Relaxed point defects in Sc4ZnSnS12Ga2 (P21)

Each is one defect in a periodic cell, named by the atoms that it adds and removes. Nearby atoms may have rearranged, and its site needn't be the most stable one. Unless it was free, the lattice is the bulk crystal's, which may come from another functional.

Sc in place of one S atom (Ga8S47Sc17Sn4Zn4, charge +3), loosely relaxed in r2SCAN:
80
Lattice="-7.5024 0 10.1468 7.501 0 10.1615 -7.5017 12.4183 -0.0073" pbc="T T T"
S -1.009 1.513 0.131
Sc -4.871 7.852 1.796
S -2.824 7.437 3.415
S -6.656 7.396 3.505
S -2.822 2.173 3.583
S 0.965 2.191 3.593
Sc -2.767 4.793 3.635
Ga -4.681 2.497 4.925
Ga -0.947 2.469 4.894
S -6.648 10.787 4.936
S -10.31 11.03 4.926
S -0.916 4.719 5.34
S -4.709 4.753 5.276
Ga -2.819 8.686 5.323
Ga -6.554 8.579 5.436
S -8.601 8.176 6.609
Sc -4.752 10.964 6.596
S -4.67 8.322 6.7
S -0.956 8.311 6.689
Sc -8.434 11.043 6.688
S -4.68 1.23 6.813
S -0.948 1.206 6.785
S 2.819 1.218 6.779
S -6.633 4.061 8.441
S 0.804 4.074 8.429
S -2.817 11.296 8.418
S -2.737 4.041 8.484
S -10.321 11.165 8.475
S -6.554 11.182 8.459
Sc -6.629 1.364 8.64
Sc 4.741 1.474 8.577
Sc -2.75 1.399 8.709
Sc 0.881 1.365 8.651
Sn -4.699 3.823 9.809
Sn 2.684 3.963 9.853
Zn -0.95 3.671 9.962
Zn -8.316 3.796 10.015
S -2.817 7.728 9.988
S -6.622 7.624 10.078
S 1.044 7.626 10.09
S 2.864 1.611 10.317
Sn -10.309 9.486 10.332
S -0.91 1.39 10.35
S -4.72 1.473 10.367
Zn -6.632 9.961 10.416
Zn 1 9.967 10.417
Sn -2.791 10.115 10.511
Sc -0.883 7.624 11.65
Sc -4.738 7.741 11.665
S -8.457 10.245 11.818
S -12.165 10.331 11.795
S -0.879 4.982 11.862
S -8.472 5.068 11.908
S -4.724 5.065 11.885
S 2.868 5.166 11.924
Sc -8.264 7.721 11.912
S -4.761 10.324 11.852
S -0.844 10.253 11.874
Sc -2.755 4.741 13.49
S -6.474 7.385 13.65
S -2.812 7.392 13.551
S -2.818 2.144 13.67
S 0.928 2.197 13.745
Sc -6.675 4.779 13.7
Sc 0.965 4.788 13.712
Ga -4.652 2.425 15.036
Ga -0.974 2.416 15.004
S -6.476 10.783 15.087
S -10.31 10.921 15.101
Ga -2.809 8.84 15.292
S -4.607 4.76 15.408
S -1.018 4.751 15.456
Ga -6.567 8.575 15.576
Sc -2.847 6.02 16.703
Sc -8.377 10.937 16.745
S -4.527 8.165 16.761
Sc -4.692 11.095 16.839
S -0.94 1.207 16.894
S -6.569 11.183 18.608
S -2.768 4.349 18.683

Sc in place of one S atom (Ga8S47Sc17Sn4Zn4, charge +5), relaxed in r2SCAN:
80
Lattice="-7.5024 0 10.1468 7.501 0 10.1615 -7.5017 12.4183 -0.0073" pbc="T T T"
Zn -6.36 10.247 0.416
Sc -4.658 7.741 1.651
S -2.804 7.463 3.417
S -2.804 2.189 3.532
S 0.921 2.179 3.528
S -6.521 7.465 3.462
Sc -2.782 4.804 3.661
Ga -4.694 2.533 4.801
S -6.564 10.934 4.849
Ga -0.941 2.5 4.87
Ga -2.965 8.782 5.221
S -4.702 4.748 5.299
S -0.937 4.738 5.352
Ga -6.585 8.707 5.369
S -0.928 8.456 6.452
Sc -8.388 11.026 6.579
Sc -4.793 11.001 6.586
S -4.582 1.213 6.688
S 2.701 1.232 6.693
S -8.444 8.38 6.666
S -4.684 8.396 6.66
S -0.936 1.242 6.768
Sc 4.475 1.479 8.324
Sc -6.348 1.363 8.353
S -6.556 11.213 8.428
S -10.337 11.299 8.393
S -6.663 3.935 8.484
S -2.755 4.13 8.549
S 0.867 4.052 8.542
S -2.707 11.233 8.462
Sc -2.706 1.53 8.645
Sc 0.833 1.395 8.673
Sc -0.799 9.033 8.845
Zn -8.444 4.397 9.806
Sn 2.789 3.846 9.919
Sn -4.702 3.85 9.897
Zn -0.935 3.737 10.036
S -6.538 7.602 10.011
S -10.359 7.719 10.003
S -2.743 7.932 10.011
S 0.906 7.82 10.054
S -4.752 1.441 10.291
S 2.918 1.436 10.297
Zn -6.627 9.912 10.293
S -0.96 1.421 10.36
Sn -10.249 10.103 10.462
Sn -2.957 10.351 10.743
Sc -8.391 7.632 11.697
Sc -4.806 7.708 11.734
S -8.339 10.276 11.848
S -0.846 10.391 11.845
S -8.457 5.034 11.927
S -4.686 5.089 11.94
S -0.938 5.062 11.924
Sc -0.917 7.587 11.943
S -4.942 10.366 11.95
S 2.817 5.107 11.952
S -12.125 10.385 11.957
S -6.57 7.444 13.568
S -2.868 7.477 13.577
S -2.794 2.182 13.69
S 0.914 2.175 13.695
Sc -6.606 4.781 13.792
Sc -2.769 4.816 13.791
Sc 0.891 4.797 13.797
Ga -4.692 2.537 14.945
S -6.486 10.984 14.92
Ga -0.944 2.553 14.999
S -10.377 11.018 15.008
S -2.78 10.96 15.033
S -4.693 4.755 15.437
Ga -6.413 8.753 15.375
S -0.942 4.763 15.518
Ga -2.768 8.719 15.481
Sc -8.391 11.192 16.45
Sc -4.639 10.985 16.672
S -4.671 8.394 16.789
S -0.933 1.287 16.957
S -2.755 4.028 18.644
S -6.665 11.139 18.567

Sc in place of one S atom (Ga8S47Sc17Sn4Zn4, charge -1), loosely relaxed in r2SCAN:
80
Lattice="-7.5024 0 10.1468 7.501 0 10.1615 -7.5017 12.4183 -0.0073" pbc="T T T"
S -4.578 5.255 1.973
Sc -4.724 7.863 2.147
S -2.839 2.24 3.545
S 0.93 2.195 3.493
S -6.706 7.428 3.604
Sc -2.846 4.865 3.711
S -2.681 7.499 3.653
Ga -0.942 2.499 4.828
S -6.556 10.901 4.839
Ga -4.697 2.504 4.902
S -0.893 4.745 5.272
S -4.719 4.731 5.383
Ga -6.584 8.724 5.467
Ga -2.77 8.739 5.518
Sc -8.472 11.027 6.563
Sc -4.747 11.062 6.573
S -1.009 1.187 6.663
S 2.812 1.257 6.714
S -8.501 8.38 6.681
S -4.731 1.226 6.758
S -4.698 8.422 6.765
S -0.863 8.423 6.784
S 0.462 3.879 8.062
S -10.324 11.201 8.314
S -6.569 11.191 8.378
S -2.821 11.373 8.412
S -6.629 4.022 8.478
S -2.811 4.024 8.481
Sc -6.651 1.333 8.617
Sc -2.794 1.312 8.603
Sc 0.827 1.382 8.553
Sc 4.682 1.681 8.591
Sn 2.391 4.265 9.386
Zn -1.011 3.635 9.924
Sn -4.715 3.768 9.851
Zn -8.376 3.68 9.962
S -2.746 7.673 9.963
Sn -10.332 9.075 10.027
S -6.592 7.536 10.1
S 2.716 1.904 10.165
Sc -10.603 5.997 10.174
S 1.294 7.516 10.215
S -4.731 1.408 10.338
S -0.964 1.354 10.276
S 6.479 1.422 10.298
Zn -6.623 9.88 10.273
Zn 1.13 9.875 10.33
Sn -2.733 10.067 10.424
S -8.566 10.154 11.509
Sc -0.788 7.541 11.649
S -11.958 10.243 11.566
Sc -4.701 7.704 11.665
S -4.74 10.293 11.727
S -0.858 4.953 11.835
S -8.625 5.127 11.776
S -0.75 10.189 11.752
S -4.677 5.043 11.896
Sc -8.288 7.754 11.977
S -2.766 7.42 13.501
S -2.795 2.174 13.656
S 0.968 2.184 13.695
Sc -6.599 4.8 13.706
Sc -2.716 4.801 13.687
S -6.438 7.422 13.662
Sc 0.976 4.807 13.754
Ga -4.678 2.497 14.965
Ga -0.922 2.489 14.985
S -6.564 10.91 14.986
S -2.805 10.91 14.951
S -10.288 10.94 15.107
S -4.678 4.74 15.348
S -0.928 4.722 15.429
Ga -2.799 8.692 15.401
Ga -6.536 8.716 15.546
Sc -8.359 11.047 16.741
Sc -4.65 11.049 16.707
S -4.632 8.376 16.785
S -0.962 1.251 16.889
S -2.545 4.232 18.518
S -6.529 11.179 18.566

Sc in place of one S atom (Ga8S47Sc17Sn4Zn4, charge +2, atomic moments summing to 0.7 μB), relaxed in r2SCAN:
80
Lattice="-7.5024 0 10.1468 7.501 0 10.1615 -7.5017 12.4183 -0.0073" pbc="T T T"
Sc -4.859 7.806 1.886
S -6.685 7.405 3.547
S -2.777 7.461 3.463
S -2.824 2.175 3.578
S 0.956 2.186 3.58
Sc -2.809 4.808 3.649
Ga -4.676 2.478 4.93
Ga -0.955 2.467 4.891
S -6.644 10.791 4.957
S -4.707 4.718 5.342
S -0.913 4.714 5.324
Ga -2.802 8.695 5.363
Ga -6.558 8.588 5.468
S -8.602 8.17 6.632
Sc -4.753 10.971 6.626
S -4.666 8.326 6.723
S -0.941 8.317 6.724
Sc -8.434 11.044 6.709
S -4.697 1.204 6.815
S -0.977 1.181 6.768
S 2.808 1.205 6.751
S 0.669 3.979 8.261
S -6.643 4.061 8.435
S -2.821 11.326 8.436
S -2.772 4.033 8.474
S -10.325 11.153 8.493
S -6.557 11.182 8.468
Sc -6.658 1.368 8.641
Sc 0.877 1.417 8.638
Sc 4.7 1.554 8.571
Sc -2.764 1.393 8.708
Sn 2.61 4.185 9.719
Sn -4.72 3.821 9.805
Zn -0.96 3.671 9.92
Zn -8.359 3.827 9.984
S -2.803 7.732 9.998
S -6.6 7.623 10.091
S 1.085 7.61 10.131
S 2.833 1.77 10.243
S -0.934 1.39 10.343
S 6.468 1.539 10.284
Sn -10.305 9.46 10.347
S -4.741 1.471 10.362
Zn -6.619 9.964 10.422
Zn 1.028 9.951 10.441
Sn -2.777 10.124 10.512
Sc -0.865 7.61 11.657
Sc -4.721 7.737 11.679
S -0.854 4.975 11.833
S -8.444 10.239 11.824
S -12.143 10.31 11.82
S -8.493 5.081 11.898
S -4.719 5.061 11.88
Sc -8.25 7.718 11.921
S -0.832 10.243 11.882
S -4.744 10.317 11.862
S 2.866 5.203 12.054
Sc -2.727 4.712 13.463
S -2.796 7.374 13.556
S -2.806 2.121 13.653
S 0.951 2.179 13.734
Sc -6.687 4.771 13.686
Sc 1.015 4.789 13.717
S -6.464 7.384 13.66
Ga -4.648 2.419 15.014
Ga -0.949 2.387 14.987
S -6.485 10.784 15.106
S -10.306 10.925 15.13
S -2.811 11.011 15.1
Ga -2.809 8.823 15.302
S -4.598 4.745 15.366
S -0.994 4.715 15.412
Ga -6.562 8.576 15.59
Sc -2.79 5.979 16.662
S -4.529 8.165 16.768
Sc -8.379 10.948 16.777
S -0.952 1.199 16.891
Sc -4.694 11.071 16.856
S -2.685 4.308 18.516
S -6.569 11.179 18.636

Sc in place of one S atom (Ga8S47Sc17Sn4Zn4, charge +4, atomic moments summing to 0.6 μB), loosely relaxed in r2SCAN:
80
Lattice="-7.5024 0 10.1468 7.501 0 10.1615 -7.5017 12.4183 -0.0073" pbc="T T T"
S -1.004 1.512 0.128
Sc -4.917 7.792 1.853
S -2.823 7.445 3.393
S -6.688 7.384 3.524
S -2.819 2.172 3.57
S 0.97 2.174 3.581
Sc -2.767 4.777 3.647
Ga -4.679 2.491 4.911
Ga -0.943 2.456 4.881
S -6.634 10.781 4.92
S -4.711 4.748 5.275
S -0.913 4.706 5.341
Ga -2.816 8.685 5.324
Ga -6.554 8.576 5.455
S -8.605 8.182 6.615
Sc -4.742 10.968 6.591
S -4.662 8.318 6.699
S -0.964 8.305 6.695
Sc -8.414 11.04 6.656
S -4.683 1.229 6.799
S -0.943 1.198 6.77
S 2.821 1.21 6.78
S -6.636 4.068 8.434
S 0.802 4.08 8.422
S -6.559 11.181 8.445
S -2.817 11.298 8.411
S -2.739 4.077 8.483
S -10.324 11.205 8.454
Sc -6.629 1.377 8.633
Sc 0.88 1.373 8.641
Sc 4.743 1.484 8.578
Sc -2.749 1.466 8.672
Sn -4.704 3.839 9.806
Sn 2.677 3.962 9.849
Zn -0.946 3.684 9.956
Zn -8.32 3.793 10.003
S -2.816 7.715 9.978
S -6.64 7.622 10.095
S 1.07 7.628 10.105
S -0.924 1.397 10.329
S -4.708 1.483 10.344
S 2.859 1.612 10.312
Zn -6.578 9.953 10.381
Zn 0.941 9.959 10.387
Sn -10.311 9.88 10.491
Sn -2.792 10.104 10.492
Sc -0.9 7.603 11.65
Sc -4.72 7.725 11.668
S -4.752 10.311 11.85
S -0.877 4.977 11.864
S -8.463 5.055 11.916
S -4.725 5.06 11.891
S 2.865 5.157 11.932
S -8.381 10.244 11.867
S -0.86 10.238 11.874
S -12.25 10.342 11.851
Sc -8.218 7.641 11.969
Sc -2.755 4.719 13.488
S -2.809 7.385 13.546
S -2.817 2.127 13.66
S 0.927 2.184 13.736
Sc -6.66 4.749 13.719
Sc 0.957 4.762 13.722
S -6.443 7.368 13.67
Ga -4.648 2.399 15.029
Ga -0.975 2.395 14.999
S -6.491 10.772 15.07
S -10.308 10.916 15.085
S -2.809 11.028 15.086
Ga -2.81 8.835 15.288
S -4.603 4.738 15.409
S -1.021 4.733 15.454
Ga -6.57 8.568 15.597
Sc -2.846 6.007 16.69
Sc -8.385 10.94 16.742
S -4.523 8.167 16.764
Sc -4.715 11.101 16.804
S -0.941 1.199 16.894
S -6.564 11.183 18.597
S -2.769 4.354 18.688

Sc in place of one Zn atom (Ga8S48Sc17Sn4Zn3, charge +1), relaxed in r2SCAN:
80
Lattice="-7.5024 0 10.1468 7.501 0 10.1615 -7.5017 12.4183 -0.0073" pbc="T T T"
Sc -4.768 7.646 1.537
S -6.566 7.4 3.406
S -2.839 7.417 3.4
S -2.831 2.173 3.546
S 0.946 2.169 3.546
Sc -2.781 4.785 3.642
S -6.566 10.928 4.711
Ga -0.947 2.482 4.832
Ga -4.692 2.491 4.896
S -4.698 4.735 5.295
Ga -6.56 8.704 5.258
Ga -2.81 8.714 5.264
S -0.948 4.708 5.357
Sc -8.411 11.028 6.413
Sc -4.716 11.057 6.409
S -8.436 8.42 6.572
S -4.693 8.433 6.578
S -0.96 8.376 6.614
S -0.965 1.224 6.711
S 2.84 1.239 6.744
S -4.689 1.217 6.773
S -6.557 11.238 8.24
S -10.297 11.225 8.333
S -2.85 11.233 8.34
Sc 0.882 1.426 8.545
S -6.658 4.009 8.523
S 0.842 4.053 8.512
Sc -6.627 1.332 8.625
Sc -2.759 1.457 8.607
Sc 4.752 1.469 8.615
S -2.738 4.062 8.551
Sn -4.713 3.792 9.874
Sn 2.786 3.818 9.876
Zn -8.437 3.642 10.026
Zn -0.927 3.644 10.032
S 0.955 7.526 9.992
S -10.311 7.603 9.983
S -2.836 7.594 9.987
S -6.553 7.737 10.08
S -0.919 1.32 10.263
S 6.538 1.331 10.313
S -4.678 1.416 10.329
S 2.795 1.428 10.294
Zn 0.928 9.84 10.257
Sn -10.369 9.98 10.382
Sn -2.731 9.973 10.378
Sc -6.583 10.123 10.398
Sc -0.865 7.509 11.678
S -12.295 10.264 11.747
Sc -8.439 7.494 11.767
Sc -4.691 7.621 11.788
S -0.834 10.188 11.774
S -8.438 4.948 11.924
S -0.941 4.929 11.934
S -4.696 5.022 11.947
S -8.517 10.208 11.902
S -4.614 10.273 11.873
S 2.814 5.013 11.96
S -6.564 7.404 13.599
S -2.795 7.422 13.555
S -2.814 2.173 13.697
S 0.942 2.151 13.724
Sc -6.612 4.77 13.8
Sc -2.76 4.786 13.792
Sc 0.888 4.76 13.793
S -6.568 10.899 14.949
Ga -4.681 2.511 15.021
Ga -0.945 2.469 15.017
S -10.278 10.953 14.97
S -2.842 10.955 14.98
S -4.688 4.746 15.442
Ga -2.823 8.717 15.423
S -0.94 4.702 15.516
Ga -6.563 8.673 15.482
Sc -8.393 10.995 16.677
Sc -4.743 11.025 16.675
S -4.673 8.388 16.767
S -0.939 1.202 16.898
S -6.564 11.155 18.524
S -2.74 4.075 18.701

Sc in place of one Sn atom (Ga8S48Sc17Sn3Zn4, charge -1), loosely relaxed in r2SCAN:
80
Lattice="-7.5024 0 10.1468 7.501 0 10.1615 -7.5017 12.4183 -0.0073" pbc="T T T"
Sc -4.76 7.674 1.522
S -6.554 7.405 3.409
S -2.818 7.42 3.367
S -2.824 2.175 3.567
S 0.937 2.174 3.559
Sc -2.77 4.814 3.623
S -6.567 10.939 4.794
Ga -4.692 2.504 4.899
Ga -0.944 2.481 4.863
Ga -2.821 8.717 5.23
S -4.695 4.743 5.285
Ga -6.555 8.706 5.263
S -0.941 4.714 5.351
Sc -8.382 10.985 6.522
Sc -4.704 11.042 6.508
S -8.439 8.382 6.576
S -4.68 8.404 6.568
S -0.957 8.391 6.567
S -0.947 1.209 6.743
S -4.687 1.22 6.772
S 2.788 1.247 6.756
S -10.326 11.23 8.345
S -2.831 11.259 8.277
S -6.556 11.15 8.375
S -6.659 3.985 8.524
S 0.841 3.986 8.529
S -2.744 4.058 8.548
Sc -6.626 1.308 8.622
Sc 0.873 1.309 8.626
Sc 4.74 1.409 8.569
Sc -2.758 1.451 8.617
Sn -4.714 3.807 9.884
Sn 2.793 3.784 9.877
Zn -8.45 3.633 10.021
Zn -0.937 3.648 10.043
S -6.55 7.541 9.999
S 0.961 7.537 10.003
S -10.321 7.627 9.959
S -2.816 7.762 10.053
S -0.961 1.33 10.306
S 6.528 1.317 10.296
S -4.688 1.423 10.331
S 2.82 1.405 10.321
Zn -6.527 9.858 10.302
Zn 0.894 9.855 10.314
Sn -10.292 10.005 10.414
Sc -2.772 10.162 10.491
Sc -8.37 7.545 11.66
Sc -0.903 7.598 11.683
Sc -4.722 7.724 11.695
S -12.252 10.276 11.745
S -8.356 10.205 11.77
S -4.796 10.228 11.825
S -8.448 4.938 11.917
S -0.944 4.946 11.931
S -4.684 5.033 11.945
S 2.82 5.017 11.944
S -0.797 10.133 11.876
S -6.572 7.413 13.562
S -2.819 7.407 13.568
S -2.824 2.181 13.713
S 0.951 2.171 13.712
Sc -6.613 4.795 13.765
Sc -2.765 4.819 13.771
Sc 0.887 4.793 13.769
S -10.315 10.953 14.949
Ga -4.695 2.52 15.037
Ga -0.937 2.494 15
S -6.576 10.94 14.953
S -2.815 10.958 15.032
S -4.7 4.755 15.433
Ga -6.572 8.707 15.421
Ga -2.819 8.716 15.412
S -0.935 4.721 15.502
S -4.697 8.394 16.737
Sc -8.44 11.011 16.668
Sc -4.758 11.013 16.678
S -0.92 1.232 16.876
S -6.579 11.147 18.535
S -2.746 4.055 18.687

Ga in place of one S atom (Ga9S47Sc16Sn4Zn4, charge +1), relaxed in r2SCAN:
80
Lattice="-7.5024 0 10.1468 7.501 0 10.1615 -7.5017 12.4183 -0.0073" pbc="T T T"
Sc -4.917 7.758 1.685
S -2.853 7.47 3.339
S -6.661 7.449 3.44
S -2.848 2.209 3.602
S 0.92 2.188 3.609
Sc -2.786 4.824 3.646
S -6.591 11.024 4.778
Ga -0.969 2.519 4.902
Ga -4.705 2.542 4.951
Ga -6.536 8.816 5.243
Ga -2.832 8.797 5.211
S -4.713 4.793 5.31
S -0.958 4.758 5.367
S -4.696 8.439 6.549
S -8.465 8.484 6.499
Sc -8.447 11.123 6.525
Sc -4.759 11.089 6.511
S -0.982 8.412 6.562
S -4.705 1.265 6.83
S -0.982 1.277 6.798
S 2.789 1.265 6.82
Ga -8.376 6.354 8.257
S -2.843 11.241 8.349
S -10.328 11.189 8.364
S -6.584 11.172 8.364
S -6.694 3.987 8.601
S -2.768 4.035 8.574
S 0.805 4.011 8.557
Sc -6.647 1.281 8.669
Sc 0.845 1.336 8.678
Sc -2.78 1.387 8.714
Sc 4.709 1.434 8.673
Sn -4.709 3.781 9.927
Sn 2.717 3.796 9.943
S -2.857 7.658 9.946
S 0.965 7.533 10.022
S -6.611 7.583 10.028
Zn -8.472 3.586 10.142
Zn -0.97 3.642 10.071
Sn -10.312 9.401 10.114
Zn 0.956 9.875 10.294
Zn -6.647 9.95 10.313
S -0.961 1.336 10.373
S 6.516 1.299 10.369
S -4.731 1.416 10.4
S 2.782 1.423 10.396
Sn -2.812 10.05 10.43
Sc -0.93 7.547 11.636
S -12.16 10.22 11.618
Sc -4.717 7.687 11.683
S -8.506 10.174 11.678
S -0.86 10.205 11.778
S -4.789 10.282 11.764
S -8.478 5.037 11.927
Sc -8.276 7.668 11.903
S -0.963 4.961 11.962
S -4.707 5.051 11.969
S 2.82 5.101 11.96
S -2.835 7.461 13.52
S -6.499 7.437 13.621
S -2.833 2.218 13.767
S 0.924 2.201 13.776
Sc -6.628 4.775 13.798
Sc -2.794 4.833 13.807
Sc 0.884 4.79 13.796
S -10.331 11.03 14.993
S -6.564 10.962 14.954
S -2.84 11.021 14.978
Ga -4.706 2.539 15.093
Ga -0.962 2.515 15.076
Ga -2.89 8.795 15.352
S -4.719 4.784 15.467
S -0.95 4.77 15.543
Ga -6.565 8.755 15.485
Sc -8.409 11.036 16.656
Sc -4.719 11.086 16.705
S -4.675 8.427 16.764
S -0.965 1.244 16.948
S -6.595 11.149 18.526
S -2.789 4.032 18.778

Ga in place of one S atom (Ga9S47Sc16Sn4Zn4, charge +3), loosely relaxed in r2SCAN:
80
Lattice="-7.5024 0 10.1468 7.501 0 10.1615 -7.5017 12.4183 -0.0073" pbc="T T T"
Sc -4.74 7.764 1.553
S -6.56 7.428 3.418
S -2.81 7.443 3.393
S -2.826 2.222 3.545
S 0.928 2.2 3.461
Sc -2.804 4.852 3.703
Ga -0.959 2.464 4.85
S -6.549 10.915 4.826
Ga -4.687 2.493 4.898
S -0.82 4.707 5.307
Ga -6.56 8.672 5.307
Ga -2.817 8.702 5.275
S -4.689 4.741 5.358
Sc -8.41 10.953 6.518
S -4.682 8.348 6.613
S -8.444 8.354 6.603
S -0.954 8.355 6.611
Sc -4.734 10.914 6.563
S -4.687 1.2 6.746
S -0.928 1.209 6.715
S 2.812 1.27 6.724
S -10.322 11.268 8.348
S -6.572 11.159 8.386
S -2.814 11.24 8.367
S 0.993 4.037 8.495
S -6.642 4.06 8.457
S -2.761 4.126 8.495
Sc -6.608 1.334 8.572
Sc 0.848 1.266 8.603
Sc 4.774 1.405 8.597
Sc -2.773 1.475 8.563
Sn -4.72 3.831 9.848
Zn -8.368 3.694 9.942
Zn -1.014 3.691 9.96
S -6.55 7.595 10.021
S 0.97 7.616 10.02
S -10.319 7.707 9.99
S -2.811 7.69 10.004
Sn 2.787 3.703 10.085
S 2.814 1.332 10.311
S -0.947 1.419 10.272
S 6.533 1.422 10.282
S -4.685 1.462 10.302
Zn -6.565 9.909 10.315
Zn 0.943 9.934 10.309
Sn -10.296 10.09 10.439
Sn -2.795 10.069 10.472
Sc -8.391 7.666 11.676
Sc -4.749 7.734 11.692
Sc -0.853 7.664 11.678
S -8.56 4.991 11.831
S -0.819 4.989 11.842
S -8.352 10.281 11.81
S -4.766 10.322 11.805
S -0.843 10.283 11.822
S -12.258 10.354 11.786
S -4.684 5.032 11.974
S 2.822 5.078 12.019
Sc -6.795 4.828 13.497
Sc -2.581 4.869 13.514
S -2.828 7.394 13.55
S -2.801 2.226 13.617
S -6.548 7.368 13.582
S 0.951 2.209 13.703
Sc 0.936 4.823 13.856
Ga -4.686 1.98 14.77
Ga -0.92 2.476 15.008
S -6.563 10.874 14.954
S -2.817 10.917 15.02
S -10.33 10.956 15.039
Ga -2.808 8.682 15.436
S -1.044 4.718 15.463
Ga -6.57 8.653 15.47
Sc -8.388 10.955 16.676
Sc -4.738 10.972 16.68
Ga -4.742 4.314 16.8
S -4.681 8.323 16.759
S -0.955 1.211 16.868
S -6.567 11.185 18.531
S -2.91 4.089 18.649

Ga in place of one S atom (Ga9S47Sc16Sn4Zn4, charge -1), loosely relaxed in r2SCAN:
80
Lattice="-7.5024 0 10.1468 7.501 0 10.1615 -7.5017 12.4183 -0.0073" pbc="T T T"
Sc -4.912 7.691 1.864
S -2.784 7.511 3.402
S -6.738 7.461 3.522
S -2.877 2.22 3.63
S 0.885 2.197 3.625
Sc -2.89 4.859 3.662
S -6.605 11.022 4.818
Ga -1.014 2.541 4.937
Ga -4.711 2.512 5.006
S -0.985 4.785 5.348
Ga -6.581 8.824 5.311
Ga -2.82 8.809 5.261
S -4.735 4.745 5.436
S -8.519 8.498 6.54
S -4.704 8.441 6.578
S -0.97 8.402 6.602
Sc -8.453 11.119 6.58
Sc -4.776 11.095 6.56
S -1.022 1.23 6.782
S 2.797 1.248 6.775
S -4.715 1.217 6.873
Ga -8.237 5.95 7.887
S 0.54 3.907 8.208
S -10.342 11.152 8.414
S -6.58 11.196 8.389
S -2.852 11.274 8.374
S -6.645 3.871 8.643
S -2.8 3.996 8.596
Sc -6.67 1.227 8.73
Sc -2.75 1.351 8.742
Sc 0.897 1.502 8.665
Sc 4.668 1.557 8.67
Sn 2.688 4.506 9.446
S -2.838 7.65 9.941
Zn -0.917 3.641 10
Sn -4.687 3.706 9.981
S -6.596 7.554 10.034
Zn -8.524 3.568 10.124
S 1.014 7.523 10.108
S 2.786 1.986 10.23
Sn -10.338 9.356 10.177
Zn -6.643 9.92 10.292
S -4.711 1.343 10.445
S -0.935 1.342 10.381
S 6.48 1.282 10.397
Zn 0.99 9.856 10.373
Sn -2.803 10.047 10.423
Sc -0.926 7.52 11.651
Sc -4.726 7.678 11.665
S -12.144 10.211 11.7
S -8.484 10.156 11.682
S -0.871 10.186 11.801
S -4.783 10.271 11.755
S -0.938 4.946 11.929
S -8.525 5.028 11.911
Sc -8.268 7.641 11.863
S -4.714 5.033 11.978
S 2.801 5.173 12.147
S -2.844 7.449 13.519
S -6.503 7.431 13.613
S -2.816 2.211 13.772
S 0.943 2.182 13.799
Sc -6.684 4.773 13.785
Sc -2.77 4.819 13.77
Sc 0.976 4.792 13.783
S -6.569 10.946 14.985
S -10.329 11.032 15.039
S -2.861 11.025 15.001
Ga -4.712 2.541 15.075
Ga -0.934 2.49 15.095
Ga -2.887 8.8 15.347
S -4.717 4.785 15.428
S -0.934 4.762 15.498
Ga -6.575 8.738 15.486
Sc -8.413 11.033 16.703
Sc -4.72 11.063 16.741
S -4.68 8.398 16.754
S -0.93 1.191 16.945
S -2.469 3.961 18.451
S -6.593 11.095 18.573

Ga in place of one S atom (Ga9S47Sc16Sn4Zn4, charge -3), loosely relaxed in r2SCAN:
80
Lattice="-7.5024 0 10.1468 7.501 0 10.1615 -7.5017 12.4183 -0.0073" pbc="T T T"
S -0.972 1.213 0.41
Sc -4.717 7.557 1.638
S -6.568 7.479 3.424
S -2.753 7.458 3.413
S -2.83 2.164 3.62
S 0.959 2.151 3.635
Sc -2.827 4.788 3.566
S -6.572 10.938 4.832
Ga -4.717 2.5 4.939
Ga -0.944 2.518 4.912
S -0.934 4.764 5.249
S -4.681 4.736 5.332
Ga -6.573 8.711 5.308
Ga -2.781 8.753 5.271
S -8.442 8.399 6.621
S -4.669 8.388 6.575
S -0.94 8.418 6.645
Sc -8.386 11.047 6.592
Sc -4.759 11.034 6.567
S -0.958 1.183 6.744
S -4.729 1.136 6.789
S 2.855 1.143 6.796
S -6.927 3.337 8.03
S 0.707 3.93 8.211
S -2.627 4.02 8.272
S -2.838 11.101 8.421
S -6.55 11.18 8.419
S -10.324 11.262 8.398
Sc -2.795 1.596 8.645
Sc 0.89 1.492 8.653
Sc -6.518 1.103 8.983
Sc 4.589 1.205 8.994
Sn -4.873 4.294 9.406
Sn 2.907 4.334 9.351
Zn -8.443 3.464 9.879
Zn -0.93 3.708 9.871
S -6.517 7.543 10.014
S 0.993 7.485 10.042
S -10.321 7.613 9.976
S -2.825 7.555 10.02
S -0.964 1.402 10.304
S -4.633 1.836 10.345
Zn -6.544 9.849 10.287
S 2.71 1.887 10.358
Zn 0.969 9.769 10.35
Sn -10.293 9.985 10.431
Sn -2.802 9.907 10.505
Sc -8.371 7.469 11.654
Sc -0.858 7.463 11.696
S -8.44 4.883 11.766
S -0.932 4.932 11.844
Sc -4.754 7.561 11.801
S -0.835 10.149 11.814
S -8.343 10.17 11.781
S -12.236 10.252 11.793
S -4.764 10.258 11.807
S -4.679 5.078 12.039
S 2.832 5.069 12.038
S -2.787 7.494 13.544
S -6.614 7.438 13.601
S 0.987 2.237 13.67
S -2.854 2.256 13.657
Sc -6.545 4.756 13.717
Sc -2.806 4.839 13.718
Sc 0.954 4.806 13.713
Ga -0.937 2.62 14.968
S -6.593 10.97 15.025
S -2.789 10.964 15.047
Ga -4.645 2.504 15.091
S -10.274 11.007 15.092
S -0.923 4.932 15.329
Ga -2.786 8.73 15.423
S -4.695 4.739 15.485
Ga -6.578 8.725 15.463
S -4.675 8.38 16.728
Sc -4.703 11.025 16.707
Sc -8.388 11.04 16.807
Ga -0.962 1.688 17.126
S -2.47 3.405 18.183
S -6.524 11.017 18.581
